Relaxed structures: P63/mmc BaAgSb(0001) on R-3m Bi2GeTe4(0001)

6 cells of BaAgSb(0001) on 8 of Bi2GeTe4(0001), with [01-10] along [1-210]; the film is strained by +3.3% and +3.3% in the plane and −2.5% along its normal. The learned potential PET-MAD placed the film on the substrate, for up to three pairs of terminations. DFT then relaxed up to 6 Å on each side of the interface, with the rest of the substrate held and the rest of the film rigid, and the same atoms of each slab alone.

The interface (30 Ag, 30 Ba, 32 Bi, 16 Ge, 30 Sb and 64 Te atoms), relaxed in r2SCAN+rVV10:
202
Lattice="8.6652 0 0 0 15.0085 0 0 0 64" pbc="T T F"
Te 2.169 1.252 7.139
Te 6.502 1.252 7.139
Te 0.003 5.005 7.139
Te 4.336 5.005 7.139
Te 2.169 8.757 7.139
Te 6.502 8.757 7.139
Te 0.003 12.509 7.139
Te 4.336 12.509 7.139
Bi 0.006 0.001 8.882
Bi 4.338 0.001 8.882
Bi 2.172 3.754 8.882
Bi 6.504 3.754 8.882
Bi 0.006 7.506 8.882
Bi 4.338 7.506 8.882
Bi 2.172 11.258 8.882
Bi 6.504 11.258 8.882
Te 0.002 2.503 10.99
Te 4.335 2.503 10.99
Te 2.168 6.255 10.99
Te 6.501 6.255 10.99
Te 0.002 10.007 10.99
Te 4.335 10.007 10.99
Te 2.168 13.759 10.99
Te 6.501 13.759 10.99
Ge 2.166 1.251 12.627
Ge 6.499 1.251 12.627
Ge 0 5.003 12.627
Ge 4.333 5.003 12.627
Ge 2.166 8.755 12.627
Ge 6.499 8.755 12.627
Ge 0 12.507 12.627
Ge 4.333 12.507 12.627
Te 0 0 14.274
Te 4.333 0 14.274
Te 2.166 3.752 14.274
Te 6.499 3.752 14.274
Te 0 7.504 14.274
Te 4.333 7.504 14.274
Te 2.166 11.256 14.274
Te 6.499 11.256 14.274
Bi 0 2.501 16.366
Bi 4.333 2.501 16.366
Bi 2.166 6.254 16.366
Bi 6.499 6.254 16.366
Bi 0 10.006 16.366
Bi 4.333 10.006 16.366
Bi 2.166 13.758 16.366
Bi 6.499 13.758 16.366
Te 2.166 1.251 18.112
Te 6.499 1.251 18.112
Te 0 5.003 18.112
Te 4.333 5.003 18.112
Te 2.166 8.755 18.112
Te 6.499 8.755 18.112
Te 0 12.507 18.112
Te 4.333 12.507 18.112
Te 0 0 21.233
Te 4.333 0 21.233
Te 2.166 3.752 21.233
Te 6.499 3.752 21.233
Te 0 7.504 21.233
Te 4.333 7.504 21.233
Te 2.166 11.256 21.233
Te 6.499 11.256 21.233
Bi 0 2.501 22.979
Bi 4.333 2.501 22.979
Bi 2.166 6.254 22.979
Bi 6.499 6.254 22.979
Bi 0 10.006 22.979
Bi 4.333 10.006 22.979
Bi 2.166 13.758 22.979
Bi 6.499 13.758 22.979
Te 2.166 1.251 25.072
Te 6.499 1.251 25.072
Te 0 5.003 25.072
Te 4.333 5.003 25.072
Te 2.166 8.755 25.072
Te 6.499 8.755 25.072
Te 0 12.507 25.072
Te 4.333 12.507 25.072
Ge 0 0 26.719
Ge 4.333 0 26.719
Ge 2.166 3.752 26.719
Ge 6.499 3.752 26.719
Ge 0 7.504 26.719
Ge 4.333 7.504 26.719
Ge 2.166 11.256 26.719
Ge 6.499 11.256 26.719
Te 0.006 2.496 28.423
Te 4.321 2.488 28.423
Te 2.168 6.24 28.431
Te 6.499 6.189 28.383
Te 0.007 9.995 28.402
Te 4.317 9.994 28.405
Te 2.167 13.795 28.361
Te 6.5 13.762 28.4
Bi 6.499 1.179 30.439
Bi 6.509 8.615 30.381
Bi 0.08 12.548 30.393
Bi 4.244 12.525 30.39
Bi 2.172 1.341 30.52
Bi 0.049 4.995 30.502
Bi 4.275 5.011 30.496
Bi 2.16 8.843 30.458
Te 6.503 11.218 31.909
Te 6.502 3.742 32.239
Te 4.316 7.517 32.238
Te 4.322 14.973 32.248
Te 2.168 3.761 32.323
Te 0.008 7.513 32.253
Te 2.161 11.273 32.264
Te 0.004 14.979 32.262
Ba 6.456 1.276 34.934
Ba 6.461 6.275 34.914
Ba 6.449 11.301 35.223
Ag 3.43 1.299 36.864
Sb 4.946 3.784 36.888
Ag 3.433 6.272 36.855
Ag 3.43 11.289 36.944
Sb 0.602 1.297 37.002
Ag 7.85 3.785 37.033
Sb 0.603 6.273 36.996
Sb 4.943 8.757 36.957
Sb 4.939 13.822 36.974
Ag 7.861 8.761 37.101
Sb 0.611 11.289 37.115
Ag 7.863 13.817 37.116
Ba 2.074 3.786 39.129
Ba 6.366 1.303 39.24
Ba 6.366 6.271 39.235
Ba 2.076 8.767 39.152
Ba 2.075 13.812 39.157
Ba 6.364 11.288 39.29
Ag 0.604 1.284 41.465
Sb 3.492 1.284 41.465
Ag 4.936 3.786 41.465
Sb 7.825 3.786 41.465
Ag 0.604 6.287 41.465
Sb 3.492 6.287 41.465
Ag 4.936 8.788 41.465
Sb 7.825 8.789 41.465
Ag 0.604 11.29 41.465
Sb 3.492 11.29 41.465
Ag 4.936 13.791 41.465
Sb 7.825 13.791 41.465
Ba 6.381 1.284 43.709
Ba 2.048 3.786 43.709
Ba 6.381 6.287 43.709
Ba 2.048 8.788 43.709
Ba 6.381 11.29 43.709
Ba 2.048 13.791 43.709
Sb 0.604 1.284 45.953
Ag 3.492 1.284 45.953
Sb 4.936 3.786 45.953
Ag 7.825 3.786 45.953
Sb 0.604 6.287 45.953
Ag 3.492 6.287 45.953
Sb 4.936 8.788 45.953
Ag 7.825 8.789 45.953
Sb 0.604 11.29 45.953
Ag 3.492 11.29 45.953
Sb 4.936 13.791 45.953
Ag 7.825 13.791 45.953
Ba 6.381 1.284 48.197
Ba 2.048 3.786 48.197
Ba 6.381 6.287 48.197
Ba 2.048 8.788 48.197
Ba 6.381 11.29 48.197
Ba 2.048 13.791 48.197
Ag 0.604 1.284 50.44
Sb 3.492 1.284 50.44
Ag 4.936 3.786 50.44
Sb 7.825 3.786 50.44
Ag 0.604 6.287 50.44
Sb 3.492 6.287 50.44
Ag 4.936 8.788 50.44
Sb 7.825 8.789 50.44
Ag 0.604 11.29 50.44
Sb 3.492 11.29 50.44
Ag 4.936 13.791 50.44
Sb 7.825 13.791 50.44
Ba 2.022 3.787 52.649
Ba 2.022 8.79 52.649
Ba 2.022 13.793 52.649
Ba 6.409 1.289 52.746
Ba 6.409 6.292 52.746
Ba 6.409 11.295 52.746
Ag 3.56 1.288 54.766
Ag 3.56 6.291 54.766
Ag 3.56 11.294 54.766
Sb 4.921 3.792 54.857
Sb 4.921 8.795 54.857
Sb 4.921 13.798 54.857
Ag 7.738 3.788 55.017
Ag 7.738 8.791 55.017
Ag 7.738 13.793 55.017
Sb 0.615 1.288 55.066
Sb 0.615 6.291 55.066
Sb 0.615 11.294 55.066
Ba 2.17 3.79 56.776
Ba 2.17 8.792 56.776
Ba 2.17 13.795 56.776

The strained slab of P63/mmc BaAgSb(0001) alone (30 Ag, 30 Ba and 30 Sb atoms), relaxed in r2SCAN+rVV10:
90
Lattice="8.6652 0 0 0 15.0085 0 0 0 35.84" pbc="T T F"
Ba 6.479 1.286 7.137
Ba 6.479 6.289 7.137
Ba 6.478 11.292 7.137
Sb 4.928 3.787 8.819
Sb 4.927 8.79 8.82
Sb 4.927 13.793 8.82
Ag 3.414 1.286 8.865
Ag 3.414 6.289 8.865
Ag 3.414 11.29 8.865
Sb 0.585 1.285 9.025
Sb 0.586 6.288 9.025
Sb 0.586 11.291 9.024
Ag 7.873 3.787 9.093
Ag 7.874 8.79 9.093
Ag 7.873 13.793 9.094
Ba 2.068 3.786 11.126
Ba 2.067 8.789 11.126
Ba 2.068 13.792 11.125
Ba 6.36 1.284 11.248
Ba 6.36 6.287 11.248
Ba 6.36 11.29 11.248
Ag 0.598 1.283 13.432
Sb 3.486 1.283 13.432
Ag 4.93 3.784 13.432
Sb 7.819 3.784 13.432
Ag 0.598 6.286 13.432
Sb 3.486 6.286 13.432
Ag 4.93 8.787 13.432
Sb 7.819 8.787 13.432
Ag 0.598 11.288 13.432
Sb 3.486 11.288 13.432
Ag 4.93 13.79 13.432
Sb 7.819 13.79 13.432
Ba 6.374 1.283 15.676
Ba 2.042 3.784 15.676
Ba 6.374 6.286 15.676
Ba 2.042 8.787 15.676
Ba 6.374 11.288 15.676
Ba 2.042 13.79 15.676
Sb 0.598 1.283 17.92
Ag 3.486 1.283 17.92
Sb 4.93 3.784 17.92
Ag 7.819 3.784 17.92
Sb 0.598 6.286 17.92
Ag 3.486 6.286 17.92
Sb 4.93 8.787 17.92
Ag 7.819 8.787 17.92
Sb 0.598 11.288 17.92
Ag 3.486 11.288 17.92
Sb 4.93 13.79 17.92
Ag 7.819 13.79 17.92
Ba 6.374 1.283 20.164
Ba 2.042 3.784 20.164
Ba 6.374 6.286 20.164
Ba 2.042 8.787 20.164
Ba 6.374 11.288 20.164
Ba 2.042 13.79 20.164
Ag 0.598 1.283 22.407
Sb 3.486 1.283 22.407
Ag 4.93 3.784 22.407
Sb 7.819 3.784 22.407
Ag 0.598 6.286 22.407
Sb 3.486 6.286 22.407
Ag 4.93 8.787 22.407
Sb 7.819 8.787 22.407
Ag 0.598 11.288 22.407
Sb 3.486 11.288 22.407
Ag 4.93 13.79 22.407
Sb 7.819 13.79 22.407
Ba 2.016 3.786 24.616
Ba 2.016 8.789 24.616
Ba 2.016 13.791 24.616
Ba 6.402 1.288 24.713
Ba 6.402 6.29 24.713
Ba 6.402 11.293 24.713
Ag 3.553 1.287 26.734
Ag 3.553 6.29 26.734
Ag 3.553 11.293 26.734
Sb 4.915 3.79 26.825
Sb 4.915 8.793 26.825
Sb 4.915 13.796 26.825
Sb 0.608 1.287 27.034
Ag 7.731 3.786 26.985
Sb 0.608 6.29 27.034
Ag 7.731 8.789 26.985
Sb 0.608 11.293 27.034
Ag 7.731 13.792 26.985
Ba 2.163 3.788 28.743
Ba 2.163 8.791 28.743
Ba 2.163 13.794 28.743
